Relaxed structures from a DFT study of HNMe2 adsorbed on amorphous SiO2 with 2.1 OSiMe3 and 2.1 OH per nm²

They can include metastable forms and reference structures, such as a clean host or a free molecule. Learned potentials proposed many of the starting structures, and made any amorphous part.

A slab (C11H43NO60Si32), relaxed in r2SCAN+rVV10 with the first 34 atoms held:
147
Lattice="12.0481 0 0 -0.1842 12.0409 0 0 0 35" pbc="T T F"
H 6.495 8.504 5
H 1.397 2.37 5.221
H 5.891 4.253 5.189
H 11.44 11.547 5.236
O 0.269 11.591 5.618
O 0.771 2.226 5.933
O 8.161 3.645 6.092
H 10.633 4.226 6.212
Si 6.606 3.958 6.436
Si 6.571 8.685 6.449
Si 0.771 0.764 6.654
O 7.192 10.182 6.744
H 2.94 4.14 6.884
Si 9.444 3.98 7.027
O 5.941 2.668 7.147
O 7.549 7.546 7.092
O 5.076 8.57 7.086
O 2.237 0.405 7.21
O 6.488 5.182 7.481
O 9.145 0.083 7.704
O 11.695 0.874 7.784
O 9.067 5.368 7.81
O 3.884 10.753 7.875
O 9.703 2.679 7.951
Si 7.654 6.183 7.968
Si 7.948 10.878 8
Si 3.326 0.06 8.346
Si 10.2 1.178 8.301
Si 4.285 9.267 8.312
O 8.806 9.659 8.647
O 2.967 8.441 8.835
O 6.863 11.426 9.101
O 5.329 9.28 9.562
O 2.308 11.819 9.685
Si 3.014 4.296 8.331
O 3.023 5.893 8.458
O 4.472 1.162 8.659
Si 5.365 2.513 8.666
O 4.381 3.742 8.989
O 1.801 3.607 9.16
O 7.307 6.47 9.514
Si 2.862 7.02 9.57
O 6.533 2.615 9.796
O 10.343 1.095 9.905
Si 9.178 9.471 10.218
O 1.421 6.794 10.279
O 10.659 10.021 10.469
O 11.73 3.27 10.562
O 4.142 7.029 10.58
Si 1.297 3.319 10.676
Si 7.09 11.5 10.7
O 9.038 3.164 10.77
O 9.001 7.966 10.751
Si 10.451 2.358 10.931
Si 4.984 8.39 10.918
Si 7.599 2.445 11.01
Si 7.674 7.05 10.972
Si 2 0.297 11.13
O 7.942 0.863 11.071
O 8.144 10.351 11.108
O 1.97 1.929 11.218
O 0.309 11.836 11.342
O 6.413 7.944 11.533
O 1.691 4.581 11.652
Si 1.167 6.126 11.738
O 5.82 11.327 11.688
Si 11.403 10.621 11.768
O 3.997 9.238 11.881
O 7.995 5.887 12.015
O 11.69 6.17 12.292
O 0.252 9.381 12.293
O 2.74 11.612 12.256
O 10.746 1.815 12.418
O 7.072 2.802 12.499
O 1.923 7.185 12.737
O 10.321 11.237 12.827
Si 3.358 10.278 12.949
H 7.874 10.247 13.232
Si 1.123 8.492 13.328
Si 5.92 11.335 13.336
Si 10.273 0.696 13.477
O 9.226 4.202 13.597
Si 8.501 5.665 13.553
O 8.733 1.036 13.83
Si 11.249 6.532 13.835
O 7.127 10.369 13.832
O 6.187 0.794 13.877
Si 7.365 1.919 13.856
O 9.665 6.801 13.863
O 2.26 9.505 13.875
O 4.55 10.722 13.936
H 10.012 4.142 14.152
H 5.08 4.686 14.31
O 0.027 7.86 14.349
H 4.156 3.175 14.366
H 4.179 7.275 14.477
H 6.14 8.621 14.505
O 7.311 5.788 14.594
O 11.16 0.772 14.815
O 11.651 5.286 14.777
H 6.796 6.676 14.797
C 4.624 3.953 14.976
O 7.222 2.759 15.205
N 6.026 7.921 15.233
H 10.443 9.718 15.312
C 4.609 7.618 15.42
H 3.832 4.452 15.54
H 8.969 10.611 15.708
H 0.357 2.602 15.833
H 1.863 3.51 15.846
H 4.04 8.485 15.775
H 1.149 10.972 15.925
C 9.99 10.398 16.037
Si 5.905 3.222 16.115
H 4.84 0.981 16.227
H 4.516 6.812 16.15
H 7.705 8.633 16.256
Si 10.964 11.971 16.254
C 0.91 3.379 16.364
Si -0.052 4.964 16.377
C 6.652 8.436 16.45
H 1.87 6.513 16.495
C 0.686 11.603 16.688
H 1.464 0.474 16.769
H 9.723 4.049 16.769
H 6.177 9.36 16.803
H 7.025 5.25 16.943
C 5.203 1.709 16.956
H 9.924 9.868 16.992
C 0.959 6.36 17.081
H 0.408 7.302 17.084
H 9.322 1.31 17.158
C 10.353 4.811 17.237
H 9.805 5.757 17.187
H 6.575 7.683 17.236
H 1.122 3.022 17.375
C 6.517 4.407 17.41
C 10.306 1.001 17.523
H 5.951 1.218 17.583
H 4.363 1.986 17.6
H 0.752 11.073 17.641
H 10.877 1.904 17.744
H 5.69 4.782 18.02
H 7.223 3.911 18.081
H 1.257 6.138 18.109
H 10.463 4.547 18.292
H 10.16 0.459 18.461

A slab (C11H43NO60Si32), relaxed in r2SCAN+rVV10 with the first 34 atoms held:
147
Lattice="12.0481 0 0 -0.1842 12.0409 0 0 0 35" pbc="T T F"
H 6.495 8.504 5
H 1.397 2.37 5.221
H 5.891 4.253 5.189
H 11.44 11.547 5.236
O 0.269 11.591 5.618
O 0.771 2.226 5.933
O 8.161 3.645 6.092
H 10.633 4.226 6.212
Si 6.606 3.958 6.436
Si 6.571 8.685 6.449
Si 0.771 0.764 6.654
O 7.192 10.182 6.744
H 2.94 4.14 6.884
Si 9.444 3.98 7.027
O 5.941 2.668 7.147
O 7.549 7.546 7.092
O 5.076 8.57 7.086
O 2.237 0.405 7.21
O 6.488 5.182 7.481
O 9.145 0.083 7.704
O 11.695 0.874 7.784
O 9.067 5.368 7.81
O 3.884 10.753 7.875
O 9.703 2.679 7.951
Si 7.654 6.183 7.968
Si 7.948 10.878 8
Si 3.326 0.06 8.346
Si 10.2 1.178 8.301
Si 4.285 9.267 8.312
O 8.806 9.659 8.647
O 2.967 8.441 8.835
O 6.863 11.426 9.101
O 5.329 9.28 9.562
O 2.308 11.819 9.685
Si 3.014 4.297 8.332
O 3.02 5.893 8.462
O 4.472 1.162 8.66
Si 5.365 2.514 8.667
O 4.381 3.743 8.989
O 1.802 3.609 9.164
O 7.302 6.473 9.512
Si 2.86 7.021 9.575
O 6.532 2.62 9.8
O 10.345 1.094 9.904
Si 9.178 9.468 10.217
O 1.423 6.797 10.29
O 10.663 10.01 10.462
O 11.73 3.269 10.562
O 4.141 7.032 10.583
Si 1.296 3.319 10.678
Si 7.093 11.501 10.701
O 9.042 3.163 10.773
O 8.998 7.963 10.75
Si 10.453 2.354 10.932
Si 4.984 8.392 10.919
Si 7.602 2.444 11.009
Si 7.67 7.049 10.97
Si 2 0.297 11.129
O 7.949 0.864 11.058
O 8.147 10.351 11.109
O 1.97 1.929 11.22
O 0.308 11.835 11.329
O 6.413 7.947 11.534
O 1.683 4.579 11.66
Si 1.162 6.125 11.745
O 5.826 11.341 11.697
Si 11.417 10.608 11.754
O 4 9.244 11.883
O 7.987 5.879 12.006
O 11.683 6.179 12.294
O 0.286 9.375 12.262
O 2.733 11.611 12.259
O 10.755 1.799 12.413
O 7.082 2.79 12.504
O 1.923 7.171 12.755
O 10.34 11.212 12.824
Si 3.358 10.28 12.952
H 7.877 10.255 13.249
Si 1.127 8.491 13.325
Si 5.921 11.343 13.346
Si 10.286 0.673 13.465
Si 8.498 5.664 13.542
O 9.252 4.216 13.572
O 8.739 0.994 13.8
Si 11.229 6.552 13.833
O 9.646 6.819 13.846
O 7.123 10.369 13.84
O 6.193 0.798 13.904
Si 7.39 1.904 13.855
O 2.265 9.499 13.879
O 4.547 10.732 13.939
H 9.98 4.144 14.2
O 0.007 7.885 14.336
H 4.251 7.327 14.499
O 7.311 5.771 14.59
H 6.235 8.647 14.56
H 4.239 3.132 14.695
H 5.055 4.704 14.687
O 11.165 0.756 14.806
O 11.614 5.321 14.798
H 6.83 6.676 14.817
O 7.322 2.746 15.207
H 1.86 3.397 15.282
C 4.703 3.894 15.328
N 6.105 7.933 15.271
H 10.351 9.736 15.344
C 4.684 7.65 15.448
H 0.358 2.574 15.677
H 4.123 8.518 15.814
H 8.928 10.686 15.793
H 2.219 6.386 15.912
H 1.125 10.852 15.86
C 1.073 3.316 16.035
H 3.932 4.284 15.996
C 9.952 10.434 16.084
H 4.574 6.835 16.166
Si 10.999 11.965 16.249
Si 6.123 3.162 16.28
Si 0.248 4.958 16.273
H 7.795 8.586 16.311
H 5.106 0.907 16.457
C 6.739 8.401 16.501
H 1.538 0.379 16.633
C 0.721 11.531 16.615
C 1.488 6.274 16.715
H 1.017 7.245 16.877
H 6.28 9.322 16.883
H 1.528 2.944 16.956
H 7.327 5.182 16.992
H 9.904 9.909 17.042
H 9.478 1.412 17.221
C 5.562 1.611 17.156
H 10.125 4.188 17.168
H 6.652 7.626 17.265
C 10.456 1.046 17.546
C 6.871 4.339 17.511
C 10.894 4.893 17.494
H 6.399 1.107 17.647
H 10.42 5.874 17.59
H 2.033 6.004 17.624
H 0.81 11.036 17.586
H 11.091 1.912 17.736
H 4.822 1.845 17.927
H 7.642 3.842 18.106
H 6.114 4.716 18.203
H 10.32 0.517 18.492
H 11.227 4.586 18.489

A slab (C11H43NO60Si32), relaxed in r2SCAN+rVV10 with the first 34 atoms held:
147
Lattice="12.0481 0 0 -0.1842 12.0409 0 0 0 35" pbc="T T F"
H 6.495 8.504 5
H 1.397 2.37 5.221
H 5.891 4.253 5.189
H 11.44 11.547 5.236
O 0.269 11.591 5.618
O 0.771 2.226 5.933
O 8.161 3.645 6.092
H 10.633 4.226 6.212
Si 6.606 3.958 6.436
Si 6.571 8.685 6.449
Si 0.771 0.764 6.654
O 7.192 10.182 6.744
H 2.94 4.14 6.884
Si 9.444 3.98 7.027
O 5.941 2.668 7.147
O 7.549 7.546 7.092
O 5.076 8.57 7.086
O 2.237 0.405 7.21
O 6.488 5.182 7.481
O 9.145 0.083 7.704
O 11.695 0.874 7.784
O 9.067 5.368 7.81
O 3.884 10.753 7.875
O 9.703 2.679 7.951
Si 7.654 6.183 7.968
Si 7.948 10.878 8
Si 3.326 0.06 8.346
Si 10.2 1.178 8.301
Si 4.285 9.267 8.312
O 8.806 9.659 8.647
O 2.967 8.441 8.835
O 6.863 11.426 9.101
O 5.329 9.28 9.562
O 2.308 11.819 9.685
Si 3.02 4.298 8.333
O 3.023 5.894 8.465
O 4.475 1.161 8.662
Si 5.369 2.513 8.667
O 4.388 3.743 8.992
O 1.808 3.606 9.16
O 7.316 6.468 9.518
Si 2.854 7.022 9.578
O 6.556 2.618 9.786
O 10.333 1.08 9.904
Si 9.188 9.478 10.216
O 1.413 6.791 10.286
O 10.661 10.046 10.465
O 11.743 3.243 10.557
O 4.139 7.031 10.583
Si 1.313 3.32 10.68
O 9.013 7.972 10.741
Si 7.089 11.489 10.701
O 9.061 3.153 10.85
Si 10.479 2.321 10.937
Si 4.978 8.394 10.918
Si 7.596 2.426 11.018
Si 7.678 7.069 10.972
Si 2.006 0.301 11.133
O 7.947 0.853 11.066
O 8.146 10.345 11.108
O 1.992 1.934 11.218
O 0.306 11.862 11.342
O 6.414 7.96 11.526
O 1.688 4.585 11.652
O 5.821 11.318 11.687
Si 1.155 6.129 11.753
Si 11.403 10.641 11.77
O 3.988 9.242 11.876
O 8.002 5.932 12.038
O 11.683 6.152 12.323
O 0.262 9.405 12.278
O 2.742 11.615 12.256
O 10.751 1.817 12.437
O 7.058 2.786 12.498
O 1.912 7.2 12.735
H 9.365 3.904 12.755
O 10.313 11.254 12.824
Si 3.352 10.277 12.951
H 7.877 10.222 13.235
Si 1.11 8.507 13.329
Si 5.922 11.316 13.336
Si 10.27 0.702 13.508
O 9.184 4.236 13.641
Si 8.486 5.71 13.59
O 8.731 1.068 13.847
O 7.129 10.353 13.833
O 6.186 0.774 13.874
Si 7.341 1.918 13.873
Si 11.261 6.521 13.881
O 9.676 6.806 13.911
O 2.252 9.515 13.876
O 4.551 10.708 13.935
H 4.188 3.157 14.1
H 5.064 4.696 14.149
O 0.008 7.896 14.341
H 4.189 7.23 14.412
O 7.305 5.832 14.635
H 6.099 8.63 14.555
O 11.153 0.75 14.841
C 4.565 3.943 14.761
O 11.761 5.345 14.838
H 6.783 6.718 14.86
O 7.138 2.768 15.205
H 3.699 4.409 15.237
N 5.973 7.925 15.275
H 10.478 9.686 15.306
C 4.559 7.567 15.382
H 3.943 8.406 15.725
H 8.978 10.549 15.675
H 0.42 2.645 15.916
Si 5.75 3.232 16.013
C 9.996 10.352 16.024
H 1.144 10.986 16
H 4.646 1.004 16.069
H 4.457 6.741 16.089
H 1.819 3.657 16.269
Si 10.934 11.942 16.279
H 9.539 3.87 16.377
Si 11.773 4.942 16.447
H 7.562 8.709 16.385
C 6.511 8.459 16.525
C 0.795 3.429 16.576
H 1.409 0.492 16.847
C 4.989 1.726 16.812
C 0.652 11.609 16.752
H 6.773 5.283 16.914
H 9.424 5.559 16.855
H 5.973 9.355 16.857
C 10.016 4.648 16.979
H 1.482 6.586 17.038
H 9.919 9.813 16.973
H 9.222 1.2 17.163
C 6.254 4.427 17.343
H 11.926 7.275 17.278
H 6.432 7.697 17.302
H 4.127 2.016 17.42
C 0.472 6.365 17.394
C 10.219 0.942 17.532
H 5.701 1.223 17.471
H 0.833 3.038 17.595
H 10.743 1.873 17.745
H 0.707 11.079 17.707
H 5.381 4.776 17.902
H 9.953 4.355 18.03
H 6.929 3.942 18.053
H 10.098 0.399 18.473
H 0.536 6.141 18.462

A slab (C11H43NO60Si32), relaxed in r2SCAN+rVV10 with the first 34 atoms held:
147
Lattice="12.0481 0 0 -0.1842 12.0409 0 0 0 35" pbc="T T F"
H 6.495 8.504 5
H 1.397 2.37 5.221
H 5.891 4.253 5.189
H 11.44 11.547 5.236
O 0.269 11.591 5.618
O 0.771 2.226 5.933
O 8.161 3.645 6.092
H 10.633 4.226 6.212
Si 6.606 3.958 6.436
Si 6.571 8.685 6.449
Si 0.771 0.764 6.654
O 7.192 10.182 6.744
H 2.94 4.14 6.884
Si 9.444 3.98 7.027
O 5.941 2.668 7.147
O 7.549 7.546 7.092
O 5.076 8.57 7.086
O 2.237 0.405 7.21
O 6.488 5.182 7.481
O 9.145 0.083 7.704
O 11.695 0.874 7.784
O 9.067 5.368 7.81
O 3.884 10.753 7.875
O 9.703 2.679 7.951
Si 7.654 6.183 7.968
Si 7.948 10.878 8
Si 3.326 0.06 8.346
Si 10.2 1.178 8.301
Si 4.285 9.267 8.312
O 8.806 9.659 8.647
O 2.967 8.441 8.835
O 6.863 11.426 9.101
O 5.329 9.28 9.562
O 2.308 11.819 9.685
Si 2.986 4.299 8.315
O 2.948 5.885 8.519
O 4.469 1.166 8.661
Si 5.339 2.528 8.658
O 1.768 3.47 8.988
O 4.359 3.757 8.988
O 7.35 6.443 9.541
Si 2.841 7.03 9.636
O 6.505 2.636 9.796
O 10.316 1.102 9.912
Si 9.213 9.51 10.213
O 11.704 3.288 10.441
Si 1.276 3.295 10.523
O 1.519 6.758 10.499
O 10.674 10.096 10.51
O 4.186 7.048 10.581
O 9.012 3.209 10.739
O 9.038 8.001 10.722
Si 7.107 11.511 10.698
Si 10.435 2.412 10.88
Si 4.991 8.423 10.923
Si 7.584 2.475 10.988
Si 7.702 7.107 10.97
Si 2.022 0.307 11.129
O 7.916 0.895 11.093
O 1.929 1.925 11.146
O 8.181 10.389 11.101
O 1.788 4.51 11.42
O 6.441 8.007 11.509
O 0.359 11.817 11.451
O 5.86 11.303 11.706
O 4.018 9.289 11.885
Si 11.337 10.699 11.856
Si 1.498 6.043 12.04
O 8.044 6.073 12.153
O 2.858 11.718 12.229
O 10.716 1.967 12.401
H 4.256 4.787 12.403
O 7.079 2.864 12.488
O 0.004 9.446 12.56
O 0.001 5.934 12.72
O 2.003 7.527 12.688
O 10.232 11.415 12.837
Si 3.399 10.355 12.94
H 4.37 6.384 13.176
C 4.055 5.353 13.312
Si 5.981 11.288 13.346
H 2.574 3.222 13.359
Si 1.12 8.645 13.411
H 8.046 10.43 13.382
Si 10.281 0.875 13.5
N 2.597 5.312 13.586
Si 8.43 6.356 13.723
Si 7.312 1.96 13.829
O 9.907 7.034 13.805
O 6.238 0.763 13.868
O 8.757 1.237 13.929
O 2.221 9.744 13.873
O 7.206 10.344 13.853
O 4.608 10.712 13.949
H 1.115 3.898 14.116
C 2.2 3.965 14.059
H 4.611 4.907 14.139
Si 11.42 6.555 14.088
H 7.205 8.231 14.148
H 2.416 5.975 14.337
O 7.326 7.313 14.425
O 8.561 4.98 14.536
O 0.266 7.863 14.555
H 7.822 4.389 14.742
O 11.222 0.969 14.793
H 2.63 3.789 15.046
O 6.996 2.898 15.107
H 4.081 2.106 15.232
H 10.788 9.858 15.194
O 11.542 5.472 15.269
H 1.557 11.373 15.436
H 9.366 10.639 15.893
C 10.441 10.48 16.021
Si 11.527 0.063 16.157
H 4.676 0.794 16.229
C 4.517 1.874 16.205
H 1.792 0.864 16.309
H 5.048 5.066 16.311
C 1.135 11.92 16.281
Si 6.09 2.815 16.516
H 9.792 3.53 16.716
H 1.01 3.416 16.905
Si 11.471 5.322 16.912
H 10.578 9.905 16.94
H 3.781 2.122 16.975
C 5.746 4.579 16.995
H 6.658 5.18 17.007
H 1.856 4.939 17.209
H 9.052 5.046 17.216
H 1.42 11.391 17.194
C 0.946 4.373 17.428
C 9.921 4.402 17.36
H 0.294 7.594 17.412
H 10.58 7.574 17.358
H 7.392 0.953 17.475
H 9.826 1.171 17.585
C 10.897 0.971 17.653
C 11.459 7.014 17.688
C 7.086 1.945 17.819
H 11.407 1.924 17.802
H 5.306 4.619 17.995
H 7.981 2.506 18.092
H 9.941 4.069 18.401
H 11.063 0.361 18.545
H 0.937 4.168 18.502
H 6.485 1.806 18.722
H 11.42 6.945 18.779

A slab (C9H36O60Si32), relaxed in r2SCAN+rVV10 with the first 34 atoms held:
137
Lattice="12.0481 0 0 -0.1842 12.0409 0 0 0 31" pbc="T T F"
H 6.495 8.504 5
H 1.397 2.37 5.221
H 5.891 4.253 5.189
H 11.44 11.547 5.236
O 0.269 11.591 5.618
O 0.771 2.226 5.933
O 8.161 3.645 6.092
H 10.633 4.226 6.212
Si 6.606 3.958 6.436
Si 6.571 8.685 6.449
Si 0.771 0.764 6.654
O 7.192 10.182 6.744
H 2.94 4.14 6.884
Si 9.444 3.98 7.027
O 5.941 2.668 7.147
O 7.549 7.546 7.092
O 5.076 8.57 7.086
O 2.237 0.405 7.21
O 6.488 5.182 7.481
O 9.145 0.083 7.704
O 11.695 0.874 7.784
O 9.067 5.368 7.81
O 3.884 10.753 7.875
O 9.703 2.679 7.951
Si 7.654 6.183 7.968
Si 7.948 10.878 8
Si 3.326 0.06 8.346
Si 10.2 1.178 8.301
Si 4.285 9.267 8.312
O 8.806 9.659 8.647
O 2.967 8.441 8.835
O 6.863 11.426 9.101
O 5.329 9.28 9.562
O 2.308 11.819 9.685
Si 3.013 4.297 8.332
O 3.019 5.893 8.465
O 4.472 1.163 8.66
Si 5.366 2.514 8.668
O 4.381 3.743 8.989
O 1.801 3.61 9.164
O 7.298 6.469 9.512
Si 2.859 7.022 9.577
O 6.535 2.623 9.799
O 10.345 1.096 9.904
Si 9.188 9.471 10.213
O 1.42 6.794 10.292
O 10.677 10.003 10.456
O 11.73 3.27 10.568
O 4.139 7.034 10.585
Si 1.297 3.318 10.679
O 9.001 7.963 10.74
Si 7.096 11.492 10.705
O 9.043 3.163 10.792
Si 10.455 2.352 10.938
Si 4.976 8.4 10.921
Si 7.601 2.438 11.013
Si 7.663 7.068 10.957
Si 2.003 0.297 11.132
O 7.948 0.861 11.056
O 8.162 10.353 11.104
O 1.971 1.93 11.22
O 0.311 11.835 11.331
O 6.409 7.954 11.53
O 1.69 4.578 11.661
O 5.844 11.315 11.713
Si 1.171 6.125 11.752
Si 11.422 10.606 11.753
O 3.986 9.253 11.872
O 7.975 5.904 12.012
O 11.698 6.162 12.324
O 0.286 9.373 12.267
O 2.737 11.618 12.262
O 10.756 1.802 12.42
O 7.076 2.781 12.507
O 1.932 7.176 12.752
O 10.336 11.211 12.813
Si 3.365 10.288 12.956
Si 1.143 8.498 13.327
H 7.911 10.248 13.315
Si 5.941 11.303 13.367
Si 10.286 0.668 13.467
Si 8.503 5.757 13.536
O 9.157 4.285 13.695
O 8.743 1.002 13.804
O 9.664 6.881 13.82
O 6.203 0.769 13.909
Si 7.378 1.889 13.857
Si 11.245 6.572 13.853
O 2.273 9.506 13.882
O 7.127 10.325 13.87
O 4.549 10.726 13.944
H 9.885 4.219 14.325
O 0.033 7.893 14.349
O 7.29 5.986 14.587
H 6.88 6.856 14.595
O 11.163 0.735 14.808
H 4.276 3.274 14.783
H 1.836 3.392 14.944
O 11.553 5.356 14.861
H 5.057 4.85 14.968
O 7.299 2.753 15.194
H 10.336 9.723 15.326
H 0.394 2.569 15.529
C 4.731 3.958 15.505
H 2.382 6.338 15.666
C 1.161 3.297 15.798
H 8.909 10.65 15.805
H 1.117 10.818 15.86
C 9.94 10.408 16.079
H 3.958 4.247 16.22
Si 0.406 4.939 16.204
Si 10.991 11.935 16.248
Si 6.169 3.137 16.349
H 5.101 0.906 16.479
C 1.706 6.233 16.518
H 1.529 0.344 16.634
H 1.74 2.895 16.633
C 0.711 11.496 16.614
H 1.264 7.21 16.723
H 9.908 9.867 17.029
H 7.425 5.133 17.063
H 9.494 1.412 17.222
C 5.611 1.566 17.184
H 10.414 4.184 17.379
H 2.313 5.952 17.384
C 10.468 1.031 17.542
H 6.456 1.016 17.606
C 7.021 4.253 17.567
C 11.247 4.849 17.616
H 0.798 11.001 17.585
H 11.122 1.887 17.72
H 10.831 5.836 17.833
H 4.919 1.784 18.002
H 7.845 3.732 18.063
H 6.331 4.591 18.344
H 10.33 0.513 18.494
H 11.717 4.478 18.531
